Relaxed structures: amorphous SiO2/HfO2 with an oxide layer of 75% Mg and 25% Te

Each slab has the added oxide between SiO2 below and HfO2 above. Learned potentials melted, quenched and relaxed it. DFT then relaxed only its middle, for up to 12 steps.

A slab (Hf24Mg6O106Si24Te2), relaxed in r2SCAN:
162
Lattice="10.5 0 0 0 10.5 0 0 0 29" pbc="T T F"
O 9.89 1.242 5.425
O 2.17 0.05 5.465
O 4.675 0.869 5.491
O 7.197 1.579 5.668
O 4.207 8.718 5.827
O 5.341 3.475 5.946
Si 0.76 0.581 6.118
Si 3.661 10.243 6.095
Si 5.706 1.906 6.21
O 4.379 6.017 6.205
O 2.787 3.875 6.307
Si 8.631 1.666 6.418
Si 4.265 4.461 6.66
Si 4.683 7.5 6.817
O 0.191 9.733 6.825
O 1.183 1.843 7.043
O 8.65 3.185 7.007
O 0.354 4.46 6.976
O 6.298 7.531 7.079
Si 1.56 3.396 7.255
O 8.454 5.859 7.382
Si 9.352 4.511 7.611
O 8.646 0.603 7.66
O 3.704 10.429 7.721
O 5.608 1.663 7.827
Si 7.62 7.162 7.966
O 8.622 8.437 7.963
Si 9.533 9.768 7.967
O 3.813 7.754 8.173
O 4.452 4.374 8.284
Si 4.726 0.668 8.751
O 2.054 3.38 8.8
O 2.311 5.808 8.968
Si 3.134 4.45 9.207
O 9.582 4.357 9.207
Si 2.99 7.198 9.444
O 10.284 10.316 9.36
O 7.209 6.882 9.468
O 3.932 1.659 9.726
O 1.789 8.226 9.741
O 5.44 10.033 9.732
O 9.624 7.912 10.372
O 1.552 1.545 10.747
Si 8.131 7.347 10.724
Si 0.307 0.483 10.778
O 3.44 3.989 10.756
Si 9.222 4.519 10.809
O 3.823 6.639 10.756
Si 0.63 8.228 10.892
O 7.203 0.786 10.961
Si 3.068 2.094 10.995
O 8.27 3.284 11.224
Si 6.294 9.935 11.18
O 7.268 8.586 11.324
O 8.462 5.882 11.37
O 0.178 4.544 11.56
O 0.75 9.663 11.624
O 9.672 1.189 11.668
Si 8.163 1.77 11.834
Si 3.862 5.354 11.829
O 1.012 7.093 11.928
O 3.697 1.902 12.387
O 5.246 5.203 12.5
Si 0.934 5.603 12.544
O 5.47 10.014 12.567
O 2.522 5.252 12.729
Mg 5.387 1.452 13.304
O 7.529 1.783 13.305
O 0.301 5.766 13.977
Mg 6.114 4.641 14.118
Mg 4.705 9.323 14.472
O 5.245 2.984 14.608
Te 1.27 1.601 14.699
O 4.312 0.671 14.919
O 10.242 2.697 14.877
O 3.53 7.479 14.944
Mg 8.451 1.673 15.071
O 2.644 2.848 15.106
O 7.865 4.752 15.104
Mg 1.655 6.766 15.173
O 9.098 10.266 15.206
Mg 9.824 4.671 15.321
Si 4.159 2.203 15.505
Te 9.298 8.456 15.485
O 5.382 5.578 15.748
O 5.809 8.284 15.84
O 0.692 8.424 15.82
Si 4.728 7.037 15.961
O 1.378 0.914 16.386
O 0.713 5.613 16.434
O 7.412 2.384 16.522
Hf 6.989 4.689 16.929
O 4.363 2.288 17.108
O 9.162 7.889 17.313
O 4.259 7.183 17.532
O 7.358 10.116 17.749
O 8.8 4.857 17.817
O 4.894 10.223 17.84
Hf 6.305 1.42 17.854
O 0.126 3.08 18.041
O 6.827 6.536 17.957
O 10.057 10.304 17.961
Hf 0.6 8.509 18.095
Hf 6.11 8.512 18.074
Hf 0.888 4.938 18.212
Hf 0.931 1.276 18.366
O 6.078 3.516 18.357
O 2.809 4.62 18.538
O 2.007 9.8 18.64
O 1.667 6.917 18.788
O 2.666 1.748 19.246
Hf 4.204 3.286 19.197
O 7.754 1.597 19.315
Hf 8.792 3.368 19.43
Hf 8.376 6.5 19.395
Hf 3.595 6.585 19.358
Hf 8.657 10.18 19.385
Hf 3.726 10.43 19.402
O 7.464 8.428 19.628
O 5.102 1.468 19.815
O 4.66 8.43 19.757
O 10.072 8.453 19.807
O 10.169 1.436 19.942
O 4.792 5.108 19.933
O 10.221 5.105 19.87
O 7.638 4.88 20.098
O 3.742 3.247 21.513
O 8.993 3.24 21.509
O 3.735 6.756 21.517
O 8.987 6.75 21.51
O 3.733 10.254 21.514
O 8.983 10.251 21.508
O 1.02 3.248 21.701
O 6.27 3.248 21.701
O 1.013 6.75 21.709
O 6.262 6.751 21.711
O 6.261 10.249 21.71
O 1.011 10.251 21.708
Hf 5.148 1.5 21.997
Hf 10.399 1.5 21.994
Hf 5.153 4.997 21.998
Hf 10.404 4.996 21.992
Hf 5.146 8.502 22.002
Hf 10.398 8.501 21.994
Hf 2.486 3.248 23.096
Hf 7.737 3.245 23.093
Hf 7.736 6.748 23.095
Hf 2.484 6.75 23.099
Hf 7.734 10.249 23.095
Hf 2.482 10.251 23.098
O 1.334 1.504 23.523
O 3.777 1.501 23.471
O 6.586 1.501 23.522
O 9.027 1.495 23.467
O 1.34 4.997 23.522
O 3.78 4.999 23.467
O 6.592 4.996 23.522
O 9.031 4.995 23.461
O 1.335 8.501 23.522
O 3.775 8.505 23.474
O 6.587 8.499 23.525
O 9.027 8.5 23.465

A slab (Hf24Mg6O106Si24Te2), relaxed in r2SCAN:
162
Lattice="10.5 0 0 0 10.5 0 0 0 28" pbc="T T F"
O 2.688 8.373 5.026
O 8.114 7.74 5.123
O 5.634 8.903 5.065
O 0.233 7.231 5.347
O 8.917 5.226 5.358
O 9.83 2.774 5.57
O 2.514 5.866 5.695
Si 4.132 8.754 5.727
O 1.936 1.716 5.846
O 7.098 3.295 5.774
Si 9.237 6.753 5.785
Si 1.753 7.309 5.873
Si 7.04 8.724 5.869
O 4.581 2.198 6.035
O 4.945 4.82 6.016
Si 8.638 3.799 6.071
O 7.721 10.191 6.089
O 3.812 10.216 6.335
O 10.269 0.332 6.442
Si 0.407 1.832 6.397
Si 5.612 3.394 6.439
Si 3.354 1.25 6.547
Si 3.883 5.871 6.591
O 4.424 7.41 6.615
Si 8.854 0.055 7.201
O 9.16 6.843 7.408
O 6.888 8.104 7.391
O 1.863 7.658 7.492
O 8.757 3.938 7.698
O 0.353 2.418 7.936
O 5.71 3.415 8.043
O 3.043 1.366 8.115
O 8.46 1.379 8.051
O 3.432 5.638 8.146
O 9.001 9.326 8.246
Si 8.254 7.881 8.263
Si 9.342 2.672 8.529
Si 2.546 6.866 8.771
O 5.427 0.958 9.198
Si 5.628 2.596 9.436
Si 3.799 1.178 9.502
O 3.512 7.974 9.498
O 7.828 7.555 9.743
O 1.505 6.324 9.884
O 4.112 2.678 10.133
O 9.508 2.578 10.153
O 3.012 0.017 10.288
O 6.832 3.022 10.383
O 8.203 5.254 10.723
Si 3.264 8.977 10.738
Si 8.389 6.809 11.037
O 9.954 7.226 11.239
Si 1.05 6.919 11.333
Si 7.339 4.115 11.484
O 1.939 8.327 11.508
Si 9.407 2.214 11.755
O 4.387 9.075 11.881
O 6.041 4.791 12.129
O 8.496 0.947 12.221
O 7.533 7.302 12.322
O 0.378 1.962 12.403
O 8.488 3.416 12.409
O 1.403 6.094 12.645
O 3.057 1.767 12.863
Mg 4.383 0.391 13.086
Mg 5.842 8.079 13.082
Te 4.38 4.76 13.2
O 4.451 6.642 13.317
Si 1.611 1.391 13.38
Mg 3.074 8.075 13.4
O 7.462 9.578 13.479
Si 7.595 0.767 13.604
O 6.058 1.264 13.588
O 1.708 10.198 13.565
Te 8.797 8.225 13.834
O 4.651 9.152 14.31
O 5.361 4.244 14.633
O 10.037 4.572 14.707
Hf 1.008 5.741 14.695
O 1.577 7.922 14.7
O 9.906 9.547 14.71
O 1.173 1.761 14.893
Si 1.018 9.449 14.867
O 8.311 1.309 14.956
O 2.562 4.672 15.052
Mg 9.94 2.72 15.222
O 7.647 7.704 15.165
Mg 5.1 2.493 15.334
O 3.972 0.838 15.488
Si 4.733 9.918 15.715
O 1.391 9.953 16.352
O 6.169 10.11 16.443
O 1.101 6.154 16.747
O 6.423 2.745 16.849
Hf 2.28 1.304 16.88
O 3.748 2.909 16.913
O 3.88 9.215 16.89
O 8.98 2.785 17.012
O 1.167 2.958 17.002
O 6.468 6.158 17.058
O 8.941 6.176 17.106
O 3.685 6.268 17.118
O 8.744 9.714 17.141
Hf 7.706 1.034 17.2
Hf 2.492 4.613 17.243
Hf 7.726 7.823 17.258
Mg 2.481 7.861 17.316
Hf 7.608 4.497 17.414
O 0.899 0.938 18.434
Hf 5.031 2.709 18.514
Hf 5.03 6.288 18.532
Hf 10.386 6.306 18.502
O 0.887 8.122 18.466
Hf 10.235 9.754 18.547
O 6.215 0.938 18.648
Hf 10.345 2.817 18.564
O 6.217 8.147 18.556
Hf 4.951 9.726 18.591
O 3.623 0.983 18.743
O 6.199 4.413 18.816
O 0.975 4.603 18.799
O 8.897 1.066 18.952
O 8.902 4.442 18.998
O 3.689 4.452 18.982
O 8.912 7.948 18.998
O 3.713 8.014 19.08
O 4.801 2.75 20.645
O 10.052 2.742 20.647
O 4.807 6.242 20.645
O 10.056 6.245 20.645
O 4.806 9.74 20.648
O 10.055 9.742 20.647
O 2.276 2.743 20.842
O 7.526 2.744 20.841
O 2.282 6.245 20.837
O 7.531 6.245 20.844
O 2.28 9.744 20.843
O 7.53 9.742 20.839
Hf 3.392 0.994 21.131
Hf 8.644 0.994 21.131
Hf 3.395 4.494 21.129
Hf 8.643 4.494 21.13
Hf 3.399 7.995 21.131
Hf 8.648 7.994 21.132
Hf 0.806 2.742 22.231
Hf 6.056 2.744 22.229
Hf 0.813 6.243 22.226
Hf 6.06 6.243 22.231
Hf 0.81 9.741 22.231
Hf 6.063 9.742 22.229
O 4.766 0.999 22.6
O 10.015 0.994 22.604
O 4.763 4.497 22.605
O 10.016 4.496 22.602
O 4.771 7.993 22.605
O 10.022 7.995 22.605
O 1.956 0.992 22.658
O 7.206 0.992 22.654
O 1.957 4.494 22.652
O 7.205 4.492 22.655
O 1.963 7.992 22.654
O 7.213 7.995 22.656

A slab (Hf24Mg6O106Si24Te2), relaxed in r2SCAN:
162
Lattice="10.5 0 0 0 10.5 0 0 0 28" pbc="T T F"
O 8.064 9.692 5.047
O 6.904 7.275 5.288
O 8.141 2.042 5.488
O 1.685 6.778 5.558
O 9.667 7.594 5.563
O 1.143 9.414 5.552
O 4.306 6.373 5.685
Si 8.178 8.204 5.752
O 1.596 1.596 5.866
O 2.412 4.269 5.926
Si 8.206 0.493 6.042
Si 0.683 7.931 6.086
O 10.346 3.455 6.241
Si 2.838 5.842 6.212
Si 5.647 7.048 6.341
Si 0.858 0.258 6.434
Si 1.409 3.101 6.499
O 9.749 0.4 6.556
Si 8.802 3.103 6.565
O 8.108 4.556 6.74
O 6.993 0.261 7.137
O 5.395 8.51 7.07
O 7.948 8.412 7.373
O 6.148 6.028 7.489
O 0.767 7.976 7.716
O 2.857 6.079 7.806
Si 6.639 9.309 7.805
O 8.52 2.298 7.962
O 1.36 10.481 7.957
O 1.627 2.932 8.086
Si 7.375 5.182 8.057
Si 0.899 9.18 8.807
O 6.852 3.969 8.991
O 8.359 6.023 9.021
Si 2.64 5.546 9.335
Si 7.87 2.724 9.408
O 3.519 3.944 9.446
O 9.918 9.328 9.373
O 6.391 9.594 9.367
Si 2.483 2.656 9.453
O 1.142 5.388 9.752
O 3.112 1.187 9.896
O 6.781 1.647 9.973
O 1.965 9.226 10.039
O 8.908 3.277 10.427
O 3.627 6.291 10.357
Si 6.855 0.143 10.545
Mg 5.005 4.819 10.546
Si 8.186 6.397 10.572
O 1.478 2.937 10.688
O 8.051 7.98 10.729
Si 9.206 9.114 10.78
Mg 10.475 4.258 10.853
Si 2.561 10.47 10.929
O 8.4 10.466 11.015
O 6.804 5.816 11.215
O 9.533 5.985 11.407
O 10.29 8.537 11.83
O 1.419 0.704 11.854
O 5.99 10.387 11.862
O 3.572 9.746 11.972
Si 1.373 2.323 12.225
O 5.311 7.795 12.245
Mg 3.231 6.661 12.354
O 4.764 5.253 12.496
Si 10.306 7.023 12.476
Si 5.945 6.322 12.602
O 0.066 3.112 12.697
Si 5.015 9.37 12.685
O 1.275 6.558 12.845
O 2.618 2.718 13.152
O 9.234 0.887 13.404
O 9.342 7.058 13.728
Te 8.61 2.605 13.875
O 6.869 6.263 13.891
O 3.338 7.316 14.247
O 5.258 9.508 14.254
Te 0.182 10.251 14.314
O 7.008 1.74 14.588
Si 8.109 6.9 14.795
O 1.08 1.222 15.09
Hf 2.291 3.09 15.107
Hf 1.687 6.72 15.143
Mg 6.981 10.193 15.112
O 1.183 4.786 15.156
Mg 5.484 2.745 15.323
O 7.758 8.353 15.329
O 0.625 8.48 15.383
O 9.439 2.869 15.545
O 3.96 4.155 15.491
O 3.935 1.614 15.694
O 9.417 10.37 15.749
O 8.636 5.747 15.791
Mg 4.391 8.115 15.78
O 3.007 6.59 16.719
O 3.549 9.635 16.834
O 5.899 0.178 16.891
Si 4.263 0.578 16.881
O 6.089 3.6 16.948
O 5.724 6.768 16.911
O 1.216 2.989 16.96
Hf 10.212 1.422 17.134
Hf 9.843 4.747 17.084
Hf 4.649 5.112 17.149
O 0.374 6.655 17.118
Hf 10.029 8.731 17.238
O 0.926 10.232 17.313
O 9.05 2.937 17.952
O 8.906 0.173 18.089
O 8.278 8.242 18.09
O 3.476 1.245 18.248
O 8.35 5.269 18.361
O 3.234 4.758 18.529
Hf 1.941 6.581 18.54
Hf 6.972 6.828 18.539
Hf 7.208 3.398 18.593
Hf 7.068 10.188 18.601
Hf 2.137 3.033 18.72
Hf 2.33 9.854 18.654
O 3.134 8.125 18.93
O 0.703 4.771 18.954
O 0.624 8.408 19.01
O 6.355 1.538 19.103
O 0.763 1.562 19.089
O 5.866 5.018 19.055
O 5.968 8.537 19.14
O 1.869 3.207 20.72
O 7.125 3.204 20.728
O 1.873 6.702 20.72
O 7.124 6.697 20.725
O 1.869 10.2 20.719
O 7.119 10.206 20.727
O 4.595 3.203 20.913
O 9.845 3.207 20.924
O 4.597 6.703 20.922
O 9.846 6.706 20.917
O 4.593 10.206 20.922
O 9.839 10.203 20.912
Hf 0.455 1.453 21.2
Hf 5.71 1.455 21.211
Hf 0.46 4.957 21.205
Hf 5.711 4.952 21.208
Hf 0.459 8.457 21.202
Hf 5.707 8.454 21.208
Hf 3.121 3.202 22.304
Hf 8.373 3.204 22.315
Hf 3.121 6.702 22.308
Hf 8.374 6.703 22.31
Hf 3.118 10.203 22.307
Hf 8.373 10.202 22.309
O 9.517 1.449 22.728
O 1.822 1.453 22.673
O 4.264 1.457 22.732
O 7.075 1.457 22.687
O 4.266 4.949 22.727
O 1.824 4.958 22.683
O 7.076 4.953 22.686
O 9.519 4.958 22.733
O 1.826 8.455 22.677
O 4.267 8.452 22.733
O 7.078 8.453 22.678
O 9.52 8.456 22.73

A slab (Hf24Mg6O106Si24Te2), relaxed in r2SCAN:
162
Lattice="10.5 0 0 0 10.5 0 0 0 29" pbc="T T F"
O 3.106 8.949 5.396
O 0.48 10.253 5.426
O 5.95 8.423 5.548
O 4.925 0.256 5.877
O 8.492 9.428 5.984
O 8.967 1.576 6.126
Si 4.584 9.181 6.074
Si 1.683 9.349 6.12
O 7.892 6.78 6.223
Si 9.61 0.079 6.304
Si 7.364 8.308 6.392
O 0.907 7.991 6.513
O 6.48 2.259 6.64
O 8.209 4.13 6.816
O 10.202 5.732 6.935
Si 8.014 2.541 7.048
Si 5.309 1.259 7.081
Si 8.597 5.654 7.167
O 3.987 2.076 7.45
O 2.145 10.183 7.431
Si 0.682 6.831 7.591
O 4.511 8.769 7.668
O 10.131 0.107 7.861
O 2.105 6.207 7.963
O 7.072 8.589 7.975
O 5.833 0.377 8.344
Si 1.116 0.447 8.425
O 1.533 2.036 8.41
O 8.243 2.182 8.62
Si 3.064 2.583 8.648
Si 5.747 9.278 8.614
O 3.358 4.165 8.715
O 8.265 6.064 8.716
O 0.012 7.313 8.996
Si 2.675 5.5 9.283
Si 9.17 6.861 9.836
O 1.244 10.304 9.9
O 3.588 6.6 10.034
Si 8.439 1.609 10.135
O 5.815 8.877 10.133
O 3.492 2.001 10.156
O 1.458 4.97 10.193
O 7.863 0.089 10.317
O 10.01 1.582 10.566
O 8.304 8.034 10.626
Si 7.223 9.229 10.875
O 9.736 5.98 11.088
Si 0.596 0.546 11.189
O 7.696 2.531 11.228
Si 0.786 5.658 11.498
Si 3.197 7.169 11.512
O 1.548 7.146 11.655
O 3.764 8.653 11.749
Si 3.311 1.781 11.784
O 1.786 1.195 12.04
O 10.253 10 12.111
O 4.359 0.594 12.298
O 6.496 9.416 12.354
O 3.785 6.1 12.537
Si 4.783 9.569 12.617
O 3.41 3.101 12.692
O 1.145 4.746 12.749
Si 7.572 2.929 12.799
O 8.311 4.436 13.112
O 6.099 3.291 13.259
Te 10.063 8.594 13.354
Hf 2.973 4.764 13.71
O 8.455 2.025 13.839
Te 6.682 5.404 13.796
O 7.69 7.016 13.88
O 4.839 8.914 14.105
Mg 6.932 8.789 14.311
O 8.767 9.549 14.341
O 1.032 8.993 14.424
O 1.524 6.097 14.824
Mg 8.991 3.777 14.966
O 4.327 5.99 15.085
O 6.403 0.584 15.373
O 3.565 0.825 15.465
Hf 8.569 0.832 15.533
O 0.056 1.029 15.5
O 7.214 4.703 15.5
Hf 1.704 0.046 15.848
O 2.634 3.982 15.758
Hf 4.544 7.746 15.811
Si 1.359 4.996 15.997
Mg 1.3 7.655 15.997
Si 5.032 1.012 16.144
O 10.471 4.256 16.061
O 6.462 8.273 16.149
O 2.886 8.737 16.292
O 8.41 2.538 16.566
O 5.11 2.585 16.703
O 0.322 9.07 16.996
O 1.607 5.983 17.295
Hf 6.928 3.691 17.385
O 8.22 10.372 17.476
O 5.058 0.066 17.561
O 1.961 0.481 17.749
Hf 3.586 3.761 17.686
O 5.252 4.981 17.77
Mg 10.175 3.586 17.929
O 8.527 4.787 17.913
Hf 6.617 9.168 17.931
O 4.689 7.887 18.085
O 1.669 3.43 18.248
Mg 3.3 9.401 18.252
Si 0.312 8.851 18.595
O 6.995 2.289 18.88
O 10.017 7.443 18.877
O 7.071 7.472 18.954
O 1.809 8.229 18.995
O 10.204 2.034 19.137
O 3.76 2.462 19.137
Hf 8.508 1.016 19.204
Hf 1.856 1.61 19.33
Hf 8.553 6.118 19.331
Hf 1.469 6.247 19.298
Hf 5.267 6.315 19.269
Mg 5.167 1.117 19.442
O 3.339 5.399 19.559
O 10.274 9.986 19.63
O 6.805 5.089 19.848
O 10.388 5.067 19.779
O 6.838 10.226 19.75
O 3.337 10.489 19.863
O 1.592 1.016 21.409
O 5.093 1.015 21.412
O 8.593 1.016 21.412
O 1.594 6.267 21.418
O 5.093 6.263 21.415
O 8.597 6.267 21.415
O 1.597 3.74 21.607
O 5.096 3.736 21.609
O 8.597 3.74 21.612
O 1.597 8.988 21.61
O 5.097 8.986 21.607
O 8.595 8.988 21.609
Hf 3.347 4.854 21.897
Hf 6.846 4.852 21.897
Hf 10.346 4.855 21.899
Hf 3.347 10.101 21.892
Hf 6.847 10.103 21.895
Hf 10.345 10.103 21.893
Hf 1.596 2.265 22.994
Hf 5.095 2.264 22.998
Hf 8.596 2.265 22.998
Hf 1.595 7.517 23.002
Hf 5.095 7.516 22.999
Hf 8.595 7.516 22.999
O 3.345 0.969 23.363
O 6.846 0.969 23.369
O 10.345 0.97 23.365
O 3.345 3.411 23.422
O 6.844 3.41 23.424
O 10.348 3.41 23.422
O 3.347 6.22 23.371
O 6.846 6.22 23.368
O 10.345 6.221 23.373
O 3.347 8.662 23.423
O 6.844 8.661 23.423
O 10.345 8.664 23.422

A slab (Hf24Mg6O106Si24Te2), relaxed in r2SCAN:
162
Lattice="10.5 0 0 0 10.5 0 0 0 29" pbc="T T F"
O 5.563 3.87 5.43
O 8.309 4.967 5.444
O 2.836 3.386 5.665
O 0.028 6.51 5.704
O 0.514 9.245 5.82
O 0.252 3.848 5.928
O 1.137 1.319 6.122
Si 7.028 4.199 6.132
Si 9.777 5.136 6.166
O 6.629 0.207 6.325
O 9.182 0.542 6.343
O 7.637 2.713 6.34
Si 4.324 3.213 6.306
O 4.456 1.588 6.435
Si 1.472 2.885 6.401
Si 0.607 7.782 6.534
O 4.326 9.26 6.484
Si 0.201 0.11 6.655
Si 7.81 1.194 6.84
Si 5.103 0.162 6.877
O 2.194 7.564 6.852
O 6.644 5.121 7.427
Si 3.623 8.075 7.423
O 4.559 6.758 7.636
O 4.365 4.037 7.729
O 9.522 5.233 7.753
O 10.154 7.907 7.857
O 1.792 2.909 7.992
Si 5.218 5.362 8.195
O 0.399 10.289 8.276
O 7.838 1.337 8.442
O 5.194 0.178 8.484
O 3.38 8.829 8.848
Si 10.381 8.952 9.089
Si 9.454 4.556 9.263
Si 1.922 3.64 9.417
O 8.115 3.647 9.493
O 2.539 5.084 9.58
Si 4.58 9.676 9.579
Si 7.352 2.232 9.673
O 5.732 2.396 9.775
O 0.281 3.756 9.77
O 5.487 5.758 9.764
O 9.066 9.523 9.946
O 5.698 8.565 9.982
O 2.949 2.581 10.212
O 9.193 5.792 10.286
O 0.762 8.288 10.31
Si 4.375 1.91 10.611
O 4.17 0.269 10.699
Si 5.689 7.108 10.712
O 7.954 1.392 10.918
Si 8.873 0.093 11.176
Mg 3.131 5.779 11.213
O 7.117 6.979 11.461
O 10.383 0.556 11.632
Si 8.523 6.22 11.677
O 4.464 7.115 11.741
Si 0.6 7.722 11.832
O 4.811 2.383 12.075
O 1.598 6.529 12.198
O 9.576 7.313 12.268
O 8.241 9.979 12.536
O 3.587 4.608 12.811
O 8.281 5.03 12.759
Si 0.629 0.154 13.001
O 0.849 8.986 12.952
O 2.128 0.848 13.121
Si 4.571 3.395 13.273
O 5.63 9.505 13.478
Mg 4.473 7.903 13.561
O 5.994 3.962 13.771
Te 7.339 9.054 13.94
O 1.356 3.445 14.018
Si 7.533 4.289 14.029
Hf 2.338 5.513 14.234
O 10.491 0.644 14.396
O 3.944 2.424 14.444
O 8.472 3.054 14.427
O 2.845 7.394 14.473
Te 2.145 1.907 14.747
O 5.684 6.981 14.69
Mg 10.154 4.026 14.803
Mg 1.093 8.027 14.759
O 0.392 5.921 14.854
O 7.652 5.373 15.286
O 7.594 10.306 15.393
Mg 9.05 1.402 15.534
O 3.474 4.741 15.606
Si 6.537 6.485 15.907
Mg 9.388 6.768 15.916
O 10.377 8.51 16.123
O 7.631 7.66 16.325
O 10.322 3.034 16.472
O 5.716 5.875 17.221
O 9.224 0.246 17.44
Hf 7.278 9.556 17.437
O 2.174 0.399 17.512
Hf 3.874 4.641 17.532
O 9.534 5.694 17.509
O 5.708 0.396 17.579
O 2.035 5.727 17.62
O 2.354 8.439 17.572
O 5.512 8.45 17.56
Hf 0.558 9.528 17.676
O 2.358 3.248 17.924
Hf 0.512 4.284 17.885
Hf 3.951 9.623 18.089
O 4.884 3.142 18.283
O 7.664 2.685 18.661
O 7.678 8.144 18.885
O 0.251 8.074 19.009
Hf 9.139 1.512 19.088
Hf 2.043 1.658 19.08
Hf 5.946 1.76 19.052
Hf 2.149 7.042 19.095
Hf 5.769 6.993 19.067
O 0.237 2.8 19.238
Hf 9.111 6.716 19.155
O 4.013 5.707 19.388
O 7.498 0.24 19.539
O 0.487 0.275 19.512
O 3.891 0.595 19.54
O 3.962 8.242 19.522
O 0.458 5.58 19.65
O 7.37 5.721 19.623
O 2.191 1.527 21.208
O 5.696 1.524 21.208
O 9.194 1.528 21.209
O 2.2 6.777 21.222
O 5.699 6.776 21.222
O 9.202 6.781 21.228
O 5.698 4.249 21.41
O 2.195 4.25 21.413
O 9.197 4.253 21.416
O 2.2 9.497 21.405
O 5.698 9.495 21.406
O 9.199 9.5 21.414
Hf 0.449 0.115 21.69
Hf 3.948 0.114 21.688
Hf 7.447 0.113 21.692
Hf 0.448 5.368 21.709
Hf 3.947 5.365 21.702
Hf 7.447 5.367 21.707
Hf 2.194 2.775 22.796
Hf 5.696 2.775 22.795
Hf 9.195 2.775 22.798
Hf 2.201 8.031 22.803
Hf 5.698 8.029 22.804
Hf 9.201 8.032 22.81
O 0.443 1.48 23.165
O 3.946 1.482 23.16
O 7.444 1.481 23.165
O 0.445 3.922 23.231
O 3.945 3.923 23.226
O 7.444 3.922 23.229
O 0.456 6.734 23.185
O 3.951 6.734 23.177
O 7.449 6.734 23.182
O 0.453 9.178 23.224
O 3.949 9.179 23.224
O 7.447 9.177 23.226

A slab (Hf24Mg6O106Si24Te2), relaxed in r2SCAN:
162
Lattice="10.5 0 0 0 10.5 0 0 0 29" pbc="T T F"
O 8.124 0.929 5.431
O 9.106 3.44 5.631
O 7.974 6.078 5.574
O 7.489 8.835 5.648
O 5.513 0.102 5.744
O 0.269 1.223 5.703
Si 9.298 1.867 6.069
Si 7.098 10.354 6.092
O 2.879 0.58 6.243
O 4.642 2.486 6.335
Si 7.268 7.373 6.328
Si 8.251 4.642 6.353
O 5.643 7.14 6.368
O 1.047 9.253 6.507
Si 1.318 0.357 6.623
Si 4.408 0.924 6.627
O 6.774 4.021 6.553
O 4.247 4.987 6.59
O 2.831 7.26 6.687
Si 5.257 3.793 7.022
Si 4.265 6.544 7.01
Si 1.547 7.996 7.413
O 7.22 0.104 7.704
O 9.171 1.807 7.689
O 9.016 5.047 7.742
O 0.276 7.023 7.696
O 8.074 7.434 7.761
O 4.71 0.629 8.217
O 1.049 0.831 8.16
Si 9.333 6.546 8.316
O 5.75 8.758 8.521
O 5.366 3.629 8.634
O 4.401 6.579 8.632
Si 10.263 1.562 8.841
O 2.059 8.61 8.821
Si 6.03 10.327 8.758
O 2.837 3.448 9.194
O 0.197 3.046 9.367
Si 5.14 7.678 9.533
Si 4.344 3.502 9.881
O 9.33 6.618 9.928
O 9.748 0.677 10.101
Si 1.548 3.379 10.193
O 6.4 0.074 10.29
O 6.283 6.88 10.315
Si 2.513 8.588 10.345
O 4.113 8.407 10.539
O 4.711 4.793 10.83
O 4.467 2.264 10.921
O 2.128 10.026 10.914
O 1.433 4.736 11.022
O 1.824 7.317 10.994
O 7.507 2.233 11.096
O 7.453 4.766 11.131
O 1.701 2.166 11.231
Si 6.061 5.587 11.245
O 9.934 8.787 11.207
Si 9.385 7.277 11.424
Si 9.716 10.343 11.511
Si 6.941 0.781 11.634
Si 1.868 0.732 11.935
Te 8.616 3.517 11.923
Si 1.456 6.077 11.944
O 8.268 0.053 12.215
O 10.379 6.335 12.31
O 8.042 7.339 12.276
O 0.368 0.419 12.522
Si 4.426 1.936 12.558
O 5.811 1.057 12.742
O 5.839 6.062 12.771
O 3.185 0.867 12.858
O 2.42 6 13.193
O 5.933 8.704 13.167
Si 6.793 7.395 13.332
O 4.316 3.199 13.484
O 8.125 3.344 13.659
Mg 4.216 5.143 13.775
Mg 4.199 8.745 13.978
O 2.253 8.602 14.415
O 7.27 6.985 14.812
O 4.409 6.944 14.93
O 5.783 4.521 15.319
Hf 2.296 6.809 15.312
Mg 7.212 3.228 15.401
O 2.892 4.805 15.375
O 4.275 10.16 15.358
O 5.732 1.95 15.995
O 0.227 6.73 15.97
Mg 2.391 9.808 16.028
Hf 4.135 3.529 16.231
Hf 5.91 6.357 16.186
Te 5.737 0.076 16.403
O 2.61 2.188 16.508
Mg 9.978 4.944 16.551
O 8.442 3.727 16.87
O 2.773 7.977 16.942
O 5.636 8.158 17.305
Hf 10.128 8.201 17.262
O 4.487 5.355 17.35
O 0.852 9.763 17.364
O 8.272 8.726 17.509
O 0.949 4.509 17.721
O 4.583 0.117 17.935
O 7.32 5.907 17.935
Hf 1.909 2.749 18.262
O 4.262 3.061 18.346
O 0.278 1.728 18.589
Hf 3.761 8.138 18.645
Hf 7.816 3.942 18.788
O 10.258 7.073 18.801
Hf 6.996 7.799 18.792
O 6.849 1.884 19
O 2.689 6.554 19.235
Hf 0.936 0.04 19.332
Hf 4.326 5.101 19.323
Hf 0.885 5.591 19.404
Mg 7.935 0.285 19.528
O 2.724 1.332 19.503
Hf 4.758 1.418 19.465
O 5.245 6.961 19.451
O 9.541 4.332 19.738
O 2.49 4.138 19.85
O 2.599 9.287 19.778
O 6.359 9.49 19.769
O 9.649 9.751 19.789
O 6.104 4.271 19.859
O 0.885 0.267 21.473
O 4.385 0.274 21.469
O 7.885 0.274 21.471
O 0.889 5.517 21.476
O 4.386 5.525 21.474
O 7.885 5.526 21.477
O 0.887 2.991 21.667
O 4.386 2.999 21.67
O 7.889 3 21.664
O 0.886 8.241 21.658
O 4.387 8.247 21.671
O 7.885 8.248 21.67
Hf 2.636 4.112 21.959
Hf 6.138 4.117 21.955
Hf 9.64 4.114 21.958
Hf 2.635 9.361 21.951
Hf 6.136 9.364 21.957
Hf 9.637 9.363 21.952
Hf 0.885 1.523 23.058
Hf 4.385 1.526 23.055
Hf 7.886 1.53 23.054
Hf 0.886 6.778 23.056
Hf 4.385 6.776 23.06
Hf 7.886 6.779 23.061
O 2.635 0.231 23.423
O 6.133 0.236 23.426
O 9.635 0.233 23.424
O 2.639 5.484 23.43
O 6.134 5.485 23.429
O 9.636 5.485 23.429
O 2.634 2.673 23.487
O 6.138 2.676 23.479
O 9.636 2.675 23.484
O 2.631 7.926 23.482
O 6.136 7.927 23.488
O 9.64 7.928 23.48
